Relaxed surfaces of ZrScRu2 (Fm-3m)

Miller indices refer to the conventional cell with roughly a = 6.5 Å. A slab's termination, or an adsorbate's site, needn't be the most stable one. Unless it was free, the lattice is the bulk crystal's, which may come from another functional.

A (110) slab (14 Ru, 7 Sc and 7 Zr atoms), relaxed in r2SCAN:
28
Lattice="4.5589 0 0 0 6.4473 0 0 0 28.6767" pbc="T T F"
Sc 0 3.224 7.441
Zr 0 0 7.598
Ru 2.279 1.592 7.614
Ru 2.279 4.855 7.614
Sc 2.279 0 9.803
Ru 0 1.61 9.762
Zr 2.279 3.224 9.753
Ru 0 4.837 9.762
Zr 0 0 12.065
Ru 2.279 1.615 12.061
Sc 0 3.224 12.056
Ru 2.279 4.832 12.061
Sc 2.279 0 14.338
Ru 0 1.612 14.338
Zr 2.279 3.224 14.338
Ru 0 4.836 14.338
Zr 0 0 16.611
Ru 2.279 1.615 16.616
Sc 0 3.224 16.621
Ru 2.279 4.832 16.616
Sc 2.279 0 18.874
Ru 0 1.61 18.915
Zr 2.279 3.224 18.924
Ru 0 4.837 18.915
Zr 0 0 21.079
Ru 2.279 1.592 21.063
Ru 2.279 4.855 21.063
Sc 0 3.224 21.236

A (111) slab (16 Ru, 8 Sc and 8 Zr atoms), relaxed in r2SCAN with the first 14 atoms held:
32
Lattice="4.5589 0 0 0 7.8962 0 0 0 29.8893" pbc="T T F"
Zr 0 2.632 12.153
Zr 2.279 6.58 12.153
Ru 2.279 1.316 13.083
Ru 0 5.264 13.083
Sc 0 0 14.014
Sc 2.279 3.948 14.014
Ru 0 2.632 14.945
Ru 2.279 6.58 14.945
Zr 2.279 1.316 15.875
Zr 0 5.264 15.875
Ru 0 0 16.806
Ru 2.279 3.948 16.806
Sc 0 2.632 17.736
Sc 2.279 6.58 17.736
Ru 0 5.288 7.835
Zr 2.279 3.993 8.499
Zr 0 7.872 8.499
Ru 0 2.634 9.38
Ru 2.279 6.604 9.357
Sc 2.279 1.324 10.277
Sc 0 5.27 10.34
Ru 0 0.011 11.162
Ru 2.279 3.949 11.192
Ru 2.279 1.302 18.714
Ru 0 5.274 18.665
Zr 0 0.007 19.586
Zr 2.279 3.936 19.56
Ru 0 2.616 20.529
Ru 2.279 6.565 20.499
Sc 0 5.251 21.444
Sc 2.279 1.321 21.45
Ru 2.279 3.94 22.03

A (331) slab (28 Ru, 14 Sc and 14 Zr atoms), relaxed in r2SCAN:
56
Lattice="4.5589 0 0 0 19.8718 0 0 0 25.3537" pbc="T T F"
Sc 0 3.342 7.666
Ru 2.279 1.696 8.074
Ru 0 11.355 8.134
Zr 0 0.105 8.314
Zr 2.279 9.964 8.402
Ru 2.279 18.388 8.681
Ru 0 8.38 8.773
Sc 2.279 6.721 8.891
Sc 0 16.736 8.873
Ru 0 5.204 9.445
Ru 2.279 15.175 9.396
Zr 0 13.546 9.682
Zr 2.279 3.691 9.831
Ru 0 2.128 10.115
Ru 2.279 12.025 10.084
Sc 2.279 0.547 10.471
Sc 0 10.44 10.528
Ru 2.279 8.878 10.842
Ru 0 18.847 10.765
Zr 2.279 17.243 11.093
Zr 0 7.3 11.201
Ru 0 15.69 11.486
Ru 2.279 5.777 11.614
Sc 2.279 14.145 11.884
Sc 0 4.208 12.034
Ru 0 12.579 12.259
Ru 2.279 2.628 12.352
Zr 0 1.046 12.677
Zr 2.279 10.982 12.677
Ru 2.279 19.336 13.002
Ru 0 9.384 13.095
Sc 0 17.755 13.32
Sc 2.279 7.818 13.47
Ru 2.279 16.186 13.74
Ru 0 6.274 13.868
Zr 0 14.663 14.152
Zr 2.279 4.721 14.26
Ru 2.279 13.085 14.512
Ru 0 3.117 14.589
Sc 0 11.524 14.825
Sc 2.279 1.544 14.883
Ru 0 19.835 15.239
Ru 2.279 9.938 15.27
Zr 2.279 18.272 15.522
Zr 0 8.418 15.672
Ru 0 16.76 15.908
Ru 2.279 6.788 15.958
Sc 0 5.228 16.481
Sc 2.279 15.243 16.462
Ru 0 13.584 16.581
Ru 2.279 3.575 16.673
Zr 0 1.986 17.04
Zr 2.279 11.999 16.952
Ru 0 10.608 17.22
Ru 2.279 0.396 17.279
Sc 0 18.622 17.687

A (211) slab (16 Ru, 8 Sc and 8 Zr atoms), relaxed in r2SCAN:
32
Lattice="4.5589 0 0 0 11.167 0 0 0 24.2123" pbc="T T F"
Zr 2.279 3.71 7.643
Sc 2.279 9.288 7.554
Ru 2.279 0.955 7.739
Ru 2.279 6.414 7.738
Zr 0 0.06 8.807
Ru 0 2.841 8.808
Sc 0 5.657 8.757
Ru 0 8.439 8.792
Ru 2.279 4.627 10.124
Zr 2.279 7.425 10.145
Ru 2.279 10.223 10.108
Sc 2.279 1.84 10.184
Ru 0 0.918 11.438
Zr 0 3.75 11.429
Ru 0 6.503 11.441
Sc 0 9.307 11.404
Ru 2.279 2.804 12.775
Sc 2.279 5.583 12.808
Ru 2.279 8.387 12.771
Zr 2.279 11.14 12.783
Sc 0 1.883 14.028
Ru 0 4.666 14.104
Zr 0 7.464 14.068
Ru 0 10.263 14.089
Ru 2.279 0.882 15.404
Zr 2.279 3.662 15.406
Ru 2.279 6.451 15.42
Sc 2.279 9.233 15.456
Ru 0 2.768 16.474
Ru 0 8.475 16.474
Zr 0 0.012 16.57
Sc 0 5.601 16.658
